Relaxed structures from a DFT study of Zn on Ga's site at the Ga core of the 30° Shockley partial in GaAs (F-43m)

They can include metastable forms and reference structures, such as a clean host or a free molecule. Learned potentials proposed many of the starting structures, and made any amorphous part.

The defect in the dipole's cell (As288Ga287Zn, charge +1), relaxed in r2SCAN:
576
Lattice="21.4436 -19.6645 0.9696 20.3312 19.6645 -0.8532 0 0 16.0337" pbc="T T T"
As 12.495 9.404 -0.361
Ga 28.723 10.221 -0.29
As 17.197 6.13 -0.184
Ga 26.45 6.946 -0.191
As 19.488 9.395 -0.167
As 26.424 9.393 -0.206
Ga 14.83 10.214 -0.236
Ga 21.802 10.208 -0.158
As 14.855 12.672 -0.218
Ga 24.112 13.478 -0.154
As 21.912 2.849 -0.063
Ga 17.263 3.681 -0.115
Ga 24.211 3.672 -0.081
As 24.15 6.122 -0.145
Ga 19.515 6.942 -0.148
As 21.803 12.662 -0.129
Ga 17.183 13.487 -0.14
As 17.255 15.945 -0.062
As 24.135 15.931 -0.084
Ga 19.58 16.775 -0.03
As 12.972 -0.457 0.142
Ga 15.218 0.413 0.056
Ga 22.036 0.399 0.054
Ga 12.989 -2.917 0.286
Ga 26.848 -2.877 0.261
As 29.295 -6.947 0.407
As 31.654 -3.606 0.418
Ga 10.73 -6.303 0.467
Ga 31.627 -6.089 0.498
As 10.758 -3.895 0.474
As 8.393 -7.01 0.591
Ga 6.098 -2.902 0.715
Ga 34.033 -2.83 0.83
As 6.136 -0.429 0.852
Ga 3.897 0.441 0.954
As 41.199 -0.422 1.078
Ga 38.905 0.414 1.127
As 34.15 -0.368 1.233
As 4.22 2.882 1.196
Ga 6.582 3.684 1.263
As 6.637 6.141 1.367
Ga 34.488 3.767 1.502
As 34.528 6.204 1.535
Ga 8.983 6.925 1.557
Ga 11.331 10.246 1.619
As 11.429 2.807 1.682
As 32.192 3.001 1.691
As 13.691 6.127 1.722
Ga 29.894 7.02 1.695
As 29.889 9.451 1.701
As 9.58 -0.622 1.762
Ga 13.745 3.672 1.799
As 27.616 6.144 1.806
Ga 16.019 6.941 1.805
As 16.003 9.395 1.779
As 22.96 9.39 1.843
Ga 18.326 10.211 1.835
Ga 25.267 10.206 1.808
As 25.261 12.655 1.833
As 18.436 2.855 1.915
As 25.374 2.855 1.93
Ga 20.746 3.671 1.929
Ga 27.662 3.691 1.884
As 20.68 6.123 1.865
Ga 22.99 6.938 1.86
As 18.341 12.667 1.864
Ga 20.659 13.486 1.887
As 30.04 -0.417 2.011
As 20.712 15.942 1.965
Ga 23.026 16.773 1.95
As 16.286 -0.415 2.116
As 23.21 -0.425 2.07
Ga 11.765 0.394 2.074
Ga 18.585 0.408 2.075
Ga 25.499 0.404 2.051
As 18.728 -16.788 2.195
Ga 21.043 -15.957 2.165
As 21.107 -13.503 2.245
As 21.041 -3.687 2.196
Ga 16.413 -2.866 2.217
Ga 23.352 -2.876 2.205
Ga 16.504 -12.659 2.307
Ga 23.429 -12.686 2.258
As 16.504 -10.212 2.331
As 23.45 -10.23 2.288
Ga 18.815 -9.402 2.288
Ga 25.776 -9.421 2.334
As 18.79 -6.951 2.273
As 25.767 -6.963 2.311
Ga 21.102 -6.139 2.26
As 14.119 -3.701 2.305
As 28.05 -3.689 2.299
Ga 30.372 -2.843 2.334
Ga 14.158 -6.152 2.35
Ga 28.093 -6.148 2.383
Ga 9.555 -3.009 2.404
Ga 32.174 0.651 2.369
As 30.451 -10.264 2.486
Ga 11.875 -9.429 2.468
As 11.862 -6.99 2.494
As 32.797 -6.943 2.539
Ga 7.233 -6.202 2.611
Ga 35.14 -6.157 2.744
As 7.25 -3.758 2.664
Ga 7.487 0.412 2.743
As 35.195 -3.697 2.829
Ga 37.55 -2.897 2.92
As 2.828 -0.426 2.962
Ga 0.545 0.42 3.011
As 37.784 -0.438 3.122
Ga 35.506 0.373 3.192
As 7.795 2.824 3.257
As 35.621 2.861 3.443
Ga 10.17 3.583 3.607
As 10.164 6.067 3.594
Ga 33.379 7.004 3.557
As 12.496 9.398 3.65
Ga 31.079 3.856 3.702
As 31.052 6.268 3.686
Ga 12.494 6.925 3.7
Ga 28.73 10.236 3.724
As 14.929 2.853 3.847
As 17.192 6.121 3.827
Ga 26.456 6.956 3.813
As 19.49 9.393 3.843
As 26.429 9.404 3.803
Ga 14.83 10.209 3.77
As 14.852 12.67 3.79
As 21.918 2.853 3.947
As 28.843 2.864 3.863
Ga 17.255 3.669 3.898
Ga 24.215 3.675 3.926
As 24.156 6.127 3.865
Ga 19.511 6.938 3.862
Ga 21.805 10.211 3.851
As 21.816 12.667 3.88
Ga 17.182 13.481 3.871
Ga 24.128 13.488 3.855
As 24.18 15.947 3.925
Ga 28.917 0.385 4.032
As 17.24 15.938 3.955
Ga 19.567 16.77 3.982
As 19.771 -0.418 4.077
As 26.636 -0.426 4.086
Ga 15.062 0.41 4.089
Ga 22.064 0.404 4.066
As 22.185 -16.784 4.161
Ga 17.584 -15.956 4.216
Ga 24.515 -15.954 4.177
As 17.579 -3.688 4.219
As 24.532 -3.695 4.229
Ga 19.88 -2.869 4.191
As 12.736 -0.435 4.197
As 17.644 -13.499 4.291
As 24.585 -13.5 4.264
Ga 19.956 -12.679 4.258
Ga 26.918 -12.689 4.33
As 19.968 -10.224 4.289
Ga 15.353 -9.404 4.348
Ga 22.285 -9.411 4.288
As 15.33 -6.958 4.339
As 22.267 -6.957 4.272
Ga 17.634 -6.138 4.279
Ga 24.588 -6.15 4.299
Ga 12.942 -2.882 4.298
Ga 26.849 -2.875 4.268
As 13.051 -10.229 4.436
As 26.952 -10.227 4.352
As 29.3 -6.941 4.412
As 31.661 -3.591 4.409
Ga 29.287 -9.415 4.462
Ga 10.67 -6.135 4.485
Ga 31.632 -6.08 4.504
As 10.637 -3.657 4.498
As 8.382 -6.985 4.604
Ga 6.168 -2.905 4.719
Ga 34.047 -2.862 4.83
As 6.407 -0.44 4.814
Ga 4.078 0.415 4.933
Ga 32.263 0.651 4.868
As 41.164 -0.429 5.108
As 34.39 -0.436 5.224
Ga 38.887 0.416 5.164
As 4.246 2.871 5.197
Ga 6.596 3.673 5.258
As 6.647 6.134 5.364
Ga 34.521 3.769 5.463
As 34.541 6.205 5.534
As 32.241 2.98 5.64
Ga 8.987 6.924 5.559
Ga 11.33 10.246 5.626
As 11.386 2.784 5.713
As 13.678 6.11 5.736
Ga 29.897 7.017 5.709
As 29.89 9.45 5.716
Ga 13.724 3.648 5.817
Ga 27.668 3.69 5.841
As 27.617 6.143 5.81
Ga 16.01 6.931 5.813
As 15.999 9.387 5.786
Ga 18.323 10.206 5.843
Ga 25.265 10.202 5.817
As 25.255 12.65 5.849
As 18.44 2.856 5.922
As 25.38 2.855 5.937
Ga 20.748 3.672 5.936
As 20.681 6.123 5.874
Ga 22.989 6.938 5.866
As 22.958 9.389 5.853
As 18.342 12.663 5.873
Ga 20.661 13.485 5.892
Ga 23.031 16.779 5.946
As 30.265 -0.355 5.996
As 20.717 15.942 5.966
As 16.306 -0.42 6.065
As 23.213 -0.422 6.098
Ga 18.598 0.408 6.052
Ga 25.505 0.404 6.078
As 18.724 -16.785 6.201
Ga 21.04 -15.953 6.175
As 21.044 -3.685 6.21
Ga 16.413 -2.871 6.212
Ga 23.355 -2.874 6.213
As 21.106 -13.498 6.254
Ga 16.513 -12.656 6.309
Ga 23.426 -12.677 6.267
As 16.508 -10.209 6.343
As 23.453 -10.221 6.296
Ga 18.818 -9.399 6.299
Ga 25.78 -9.411 6.344
As 25.778 -6.951 6.317
As 18.791 -6.948 6.287
Ga 14.163 -6.156 6.344
Ga 21.104 -6.138 6.271
As 14.121 -3.706 6.284
As 28.08 -3.667 6.298
Ga 30.406 -2.801 6.334
Ga 11.627 0.384 6.27
Ga 11.876 -9.432 6.437
As 11.865 -6.995 6.434
Ga 28.108 -6.132 6.389
As 30.452 -10.265 6.492
As 32.793 -6.942 6.547
Ga 7.226 -6.212 6.636
Ga 9.523 -3.007 6.624
As 7.225 -3.773 6.714
Ga 35.14 -6.172 6.76
As 35.19 -3.712 6.835
Ga 37.539 -2.897 6.94
As 2.858 -0.418 6.912
Ga 7.347 0.432 6.944
Ga 0.566 0.42 6.988
As 37.757 -0.433 7.166
Ga 35.497 0.448 7.223
As 9.516 -0.614 7.254
As 7.757 2.85 7.285
As 35.626 2.902 7.443
Ga 10.148 3.601 7.63
Ga 31.077 3.767 7.646
As 10.155 6.078 7.606
Ga 33.38 7.017 7.55
As 31.076 6.206 7.679
Ga 12.489 6.93 7.709
As 12.494 9.402 7.658
Ga 28.722 10.222 7.736
As 17.195 6.132 7.836
Ga 26.452 6.945 7.818
As 26.425 9.392 7.811
Ga 14.831 10.206 7.778
As 14.856 12.662 7.8
As 14.949 2.851 7.855
As 28.825 2.889 7.859
Ga 17.261 3.682 7.904
Ga 24.214 3.673 7.929
As 24.151 6.123 7.873
Ga 19.513 6.943 7.869
As 19.486 9.395 7.853
Ga 21.801 10.209 7.86
As 21.803 12.662 7.892
Ga 17.183 13.484 7.878
Ga 24.111 13.478 7.865
As 24.135 15.932 7.937
Ga 29.027 0.447 7.965
As 21.914 2.851 7.955
As 17.251 15.942 7.963
Ga 19.579 16.773 7.989
As 19.736 -0.415 8.092
As 26.733 -0.417 8.073
Ga 15.215 0.414 8.073
Ga 22.04 0.4 8.08
As 22.19 -16.785 8.164
Ga 24.521 -15.958 8.177
Ga 17.604 -15.948 8.228
As 17.566 -3.682 8.23
As 24.546 -3.685 8.233
Ga 19.871 -2.865 8.2
As 12.97 -0.457 8.159
As 17.648 -13.494 8.299
As 24.587 -13.502 8.265
Ga 19.961 -12.676 8.268
Ga 26.923 -12.7 8.333
As 19.974 -10.221 8.297
Ga 22.291 -9.407 8.298
As 15.316 -6.952 8.349
As 22.276 -6.952 8.28
Ga 17.624 -6.134 8.289
Ga 24.597 -6.142 8.305
Ga 12.988 -2.917 8.303
Ga 26.867 -2.872 8.264
As 13.031 -10.205 8.44
As 26.952 -10.235 8.358
Ga 15.344 -9.401 8.354
As 29.295 -6.946 8.421
As 31.64 -3.605 8.42
Ga 29.285 -9.422 8.47
Ga 10.729 -6.302 8.485
Ga 31.628 -6.095 8.52
As 10.758 -3.895 8.492
As 8.393 -7.01 8.614
Ga 6.098 -2.901 8.735
Ga 34.021 -2.925 8.848
As 6.135 -0.428 8.873
Ga 3.896 0.441 8.978
As 41.202 -0.425 9.116
As 34.296 -0.443 9.179
Ga 38.909 0.412 9.184
As 4.218 2.882 9.216
Ga 6.581 3.683 9.281
As 6.636 6.14 9.385
Ga 34.548 3.785 9.475
As 34.537 6.215 9.533
Ga 32.228 0.646 9.603
Ga 8.982 6.924 9.574
Ga 11.327 10.25 9.636
As 11.428 2.808 9.699
As 32.232 3.033 9.677
As 13.689 6.129 9.74
Ga 29.91 6.992 9.7
As 29.896 9.43 9.718
As 9.58 -0.621 9.78
Ga 13.743 3.674 9.816
As 27.621 6.145 9.817
Ga 16.016 6.947 9.824
As 15.998 9.402 9.802
Ga 25.266 10.205 9.824
As 18.435 2.856 9.932
As 25.38 2.853 9.94
Ga 20.744 3.673 9.944
Ga 27.659 3.698 9.86
As 20.678 6.124 9.883
Ga 22.987 6.94 9.875
As 22.959 9.391 9.861
Ga 18.322 10.214 9.854
As 18.335 12.67 9.886
As 25.261 12.654 9.851
Ga 20.654 13.486 9.905
As 20.706 15.942 9.987
Ga 23.021 16.772 9.97
As 16.282 -0.415 10.133
As 23.242 -0.42 10.085
As 30.144 -0.427 10.072
Ga 11.764 0.395 10.091
Ga 18.58 0.409 10.092
Ga 25.545 0.403 10.058
As 18.731 -16.787 10.215
Ga 21.048 -15.956 10.185
As 21.05 -3.683 10.211
Ga 16.412 -2.867 10.234
Ga 23.363 -2.872 10.217
As 21.108 -13.501 10.263
Ga 16.517 -12.655 10.317
Ga 23.43 -12.685 10.275
As 16.508 -10.209 10.345
As 23.452 -10.227 10.305
Ga 18.819 -9.398 10.304
As 25.771 -6.958 10.326
As 18.794 -6.948 10.289
Ga 21.107 -6.136 10.275
As 14.119 -3.703 10.322
As 28.058 -3.68 10.304
Ga 25.778 -9.418 10.35
Ga 14.158 -6.155 10.366
Ga 28.099 -6.146 10.4
Ga 9.555 -3.009 10.423
Ga 30.401 -2.899 10.391
As 30.449 -10.266 10.503
Ga 11.877 -9.435 10.48
As 11.863 -6.995 10.51
As 32.793 -6.942 10.561
Ga 7.232 -6.2 10.631
As 7.25 -3.757 10.684
Ga 35.139 -6.143 10.754
Ga 7.489 0.413 10.761
As 35.161 -3.704 10.863
Ga 37.496 -2.914 10.929
As 2.825 -0.427 10.987
Ga 0.54 0.417 11.045
As 37.699 -0.436 11.15
Ga 35.436 0.472 11.253
As 7.796 2.825 11.274
As 35.621 2.923 11.463
Ga 10.17 3.585 11.625
As 10.164 6.069 11.612
Ga 33.391 6.993 11.569
Ga 31.039 3.795 11.71
As 31.072 6.22 11.696
Ga 12.493 6.931 11.718
As 12.494 9.404 11.668
Ga 28.734 10.227 11.736
As 17.19 6.124 11.844
Ga 26.456 6.954 11.826
As 26.431 9.402 11.817
Ga 14.824 10.229 11.791
As 14.836 12.69 11.816
As 14.929 2.853 11.864
As 28.803 2.89 11.881
Ga 17.254 3.672 11.915
Ga 24.215 3.676 11.936
As 24.156 6.127 11.878
Ga 19.51 6.941 11.879
As 19.487 9.395 11.86
Ga 21.803 10.211 11.868
As 21.814 12.667 11.897
Ga 17.167 13.494 11.888
Ga 24.126 13.487 11.872
As 24.179 15.945 11.942
As 21.918 2.852 11.958
As 17.215 15.952 11.972
Ga 19.544 16.77 11.998
As 19.773 -0.419 12.086
As 26.694 -0.427 12.097
Ga 15.06 0.41 12.106
Ga 22.066 0.402 12.07
Ga 28.967 0.453 12.056
As 22.183 -16.786 12.183
Ga 24.512 -15.956 12.196
Ga 17.607 -15.942 12.238
As 17.581 -3.689 12.235
As 24.541 -3.689 12.245
Ga 19.883 -2.87 12.205
As 12.735 -0.436 12.213
As 17.645 -13.488 12.31
As 24.582 -13.502 12.282
Ga 19.96 -12.674 12.276
Ga 26.914 -12.693 12.348
As 19.97 -10.219 12.306
Ga 22.288 -9.407 12.305
As 22.272 -6.952 12.289
Ga 17.634 -6.14 12.295
Ga 24.594 -6.146 12.316
Ga 12.942 -2.883 12.315
Ga 26.865 -2.884 12.284
As 13.049 -10.239 12.449
As 26.945 -10.234 12.369
Ga 15.352 -9.409 12.363
As 15.329 -6.962 12.355
As 29.288 -6.956 12.431
As 31.646 -3.615 12.428
Ga 29.278 -9.424 12.48
Ga 10.671 -6.139 12.501
Ga 31.608 -6.079 12.522
As 10.638 -3.661 12.514
As 8.384 -6.992 12.619
Ga 6.167 -2.903 12.736
Zn 33.987 -2.896 12.849
As 6.411 -0.44 12.831
Ga 4.084 0.414 12.95
As 41.124 -0.426 13.126
As 34.266 -0.442 13.214
Ga 38.831 0.412 13.192
As 4.248 2.87 13.214
Ga 6.597 3.674 13.275
As 6.647 6.135 13.381
Ga 34.539 3.788 13.512
As 34.535 6.218 13.563
Ga 8.988 6.926 13.576
Ga 11.33 10.259 13.643
Ga 32.229 0.676 13.683
As 11.387 2.784 13.73
As 32.215 3.06 13.714
Ga 29.903 6.998 13.723
As 29.893 9.435 13.724
Ga 13.725 3.65 13.834
As 13.678 6.112 13.752
As 27.613 6.15 13.827
Ga 16.009 6.937 13.831
As 15.996 9.395 13.803
Ga 25.265 10.2 13.833
As 18.441 2.855 13.936
As 25.367 2.853 13.949
Ga 27.644 3.704 13.891
As 20.681 6.123 13.889
Ga 22.989 6.937 13.882
As 22.958 9.388 13.868
Ga 18.32 10.211 13.859
As 25.256 12.648 13.864
As 18.337 12.668 13.885
Ga 20.656 13.487 13.907
Ga 20.749 3.672 13.951
As 20.71 15.944 13.978
Ga 23.026 16.779 13.96
As 16.306 -0.421 14.079
As 23.208 -0.425 14.097
As 30.14 -0.416 14.098
Ga 18.598 0.407 14.063
Ga 25.498 0.402 14.075
As 18.714 -16.789 14.228
Ga 21.033 -15.956 14.196
As 21.044 -3.687 14.225
Ga 16.413 -2.872 14.227
Ga 23.355 -2.876 14.228
As 21.101 -13.5 14.273
Ga 16.514 -12.653 14.333
Ga 23.422 -12.68 14.285
As 23.449 -10.224 14.314
Ga 18.817 -9.399 14.316
As 25.77 -6.957 14.337
As 18.79 -6.949 14.304
Ga 21.103 -6.139 14.287
As 14.121 -3.708 14.3
As 28.058 -3.679 14.332
Ga 11.629 0.385 14.287
As 16.506 -10.208 14.362
Ga 25.776 -9.416 14.361
As 11.866 -7.001 14.45
Ga 14.163 -6.159 14.36
Ga 28.1 -6.145 14.409
Ga 30.404 -2.89 14.363
As 30.453 -10.263 14.508
Ga 11.877 -9.44 14.454
As 32.795 -6.932 14.561
Ga 7.226 -6.213 14.648
Ga 9.524 -3.008 14.639
As 7.226 -3.774 14.728
Ga 35.133 -6.114 14.791
As 35.164 -3.665 14.856
As 2.856 -0.418 14.921
Ga 37.496 -2.901 14.969
Ga 0.562 0.419 14.991
Ga 7.351 0.433 14.959
As 37.66 -0.424 15.183
As 9.518 -0.615 15.27
Ga 35.372 0.469 15.282
As 7.759 2.851 15.302
As 35.605 2.916 15.498
Ga 10.149 3.602 15.647
As 10.156 6.08 15.622
Ga 33.373 7.016 15.591
As 31.061 6.222 15.714
Ga 12.49 6.932 15.726
Ga 31.04 3.79 15.764
As 14.951 2.851 15.871
As 28.794 2.89 15.891
Ga 28.922 0.446 16.049
As 19.734 -0.416 16.102
As 26.655 -0.425 16.091
As 22.19 -16.786 16.179
Ga 24.521 -15.958 16.192
As 17.564 -3.683 16.246
Ga 19.87 -2.867 16.215
Ga 17.589 -15.947 16.253
As 17.642 -13.493 16.322
As 24.587 -13.503 16.281
Ga 19.955 -12.677 16.287
Ga 26.922 -12.701 16.349
As 19.97 -10.223 16.315
Ga 22.287 -9.411 16.316
As 22.27 -6.957 16.298
Ga 17.623 -6.135 16.306
Ga 24.589 -6.149 16.325
As 24.531 -3.693 16.255
As 26.951 -10.237 16.375
Ga 15.341 -9.402 16.375
As 15.315 -6.953 16.367
As 13.029 -10.206 16.463
Ga 29.284 -9.421 16.486
